Relaxed structures: I4/mmm WSi2(110) on P-3m1 Sb2Te(0001)

1 cell of WSi2(110) on 1 of Sb2Te(0001), with [1-1-1] along [11-20]; the film is strained by −4.1% and −4.7% in the plane and +1.0% along its normal. The learned potential PET-MAD placed the film on the substrate, for up to three pairs of terminations. DFT then relaxed up to 6 Å on each side of the interface, with the rest of the substrate held and the rest of the film rigid, and the same atoms of each slab alone.

The interface (6 Sb, 12 Si, 3 Te and 6 W atoms), relaxed in r2SCAN+rVV10:
27
Lattice="4.3157 0 0 -2.1579 3.7375 0 0 0 43.2" pbc="T T F"
Te 0 2.493 7.01
Sb 2.163 1.25 8.688
Te 0.001 0.002 10.651
Sb 0 2.492 12.57
Te 2.158 1.246 14.261
Sb 0 0 16.812
Sb 0.003 2.488 18.332
Sb 2.2 1.222 20.541
Sb -2.121 3.703 22.036
Si 0.01 2.465 24.645
Si 2.186 1.232 24.68
W -2.138 3.716 24.739
Si 1.099 0.608 26.979
W -1.062 1.851 27.001
Si 1.092 3.094 26.972
Si 2.17 1.229 29.286
Si 0.019 2.476 29.291
W -2.142 3.722 29.288
Si 1.096 0.607 31.59
W -1.064 1.854 31.59
Si 1.094 3.098 31.59
W -2.145 3.722 33.822
Si 2.163 1.225 33.9
Si 0.022 2.479 33.9
W -1.064 1.846 36.056
Si 1.076 0.594 36.273
Si 1.11 3.103 36.276

The strained slab of I4/mmm WSi2(110) alone (12 Si and 6 W atoms), relaxed in r2SCAN+rVV10:
18
Lattice="4.3157 0 0 -2.1579 3.7375 0 0 0 25.6" pbc="T T F"
Si 2.189 1.243 6.947
Si -0.037 2.48 6.947
W 2.155 3.731 7.156
Si 1.079 0.619 9.311
Si 1.074 3.106 9.311
W 3.234 1.863 9.376
Si 2.151 1.238 11.638
Si 0.004 2.489 11.637
W 2.156 3.732 11.647
Si 1.08 0.618 13.938
W 3.236 1.865 13.938
Si 1.078 3.109 13.938
Si 2.147 1.236 16.249
Si 0.006 2.49 16.249
W 2.155 3.733 16.171
W 3.236 1.857 18.404
Si 1.06 0.605 18.622
Si 1.093 3.114 18.625

The interface (6 Sb, 12 Si, 3 Te and 6 W atoms), relaxed in r2SCAN+rVV10:
27
Lattice="4.3157 0 0 -2.1579 3.7375 0 0 0 43.2" pbc="T T F"
Sb 0.004 0.003 6.933
Sb 0.005 2.499 8.448
Sb 2.154 1.243 10.75
Sb 0 0 12.264
Te 0 2.492 14.814
Sb 2.158 1.246 16.505
Te -2.129 3.719 18.462
Sb 0.035 2.475 20.372
Te 2.172 1.223 22.063
Si 2.139 3.717 24.743
W 2.151 1.231 24.806
Si 0.005 2.482 24.756
Si 1.067 0.607 27.049
Si 3.23 1.858 27.052
W 1.07 3.101 27.073
W 2.148 1.233 29.36
Si -0.012 2.478 29.365
Si 2.151 3.725 29.367
Si 1.07 0.61 31.665
Si 3.229 1.855 31.665
W 1.069 3.102 31.665
W 2.146 1.233 33.897
Si -0.019 2.473 33.975
Si 2.155 3.728 33.975
W 1.069 3.095 36.131
Si 3.209 1.842 36.349
Si 1.085 0.614 36.352
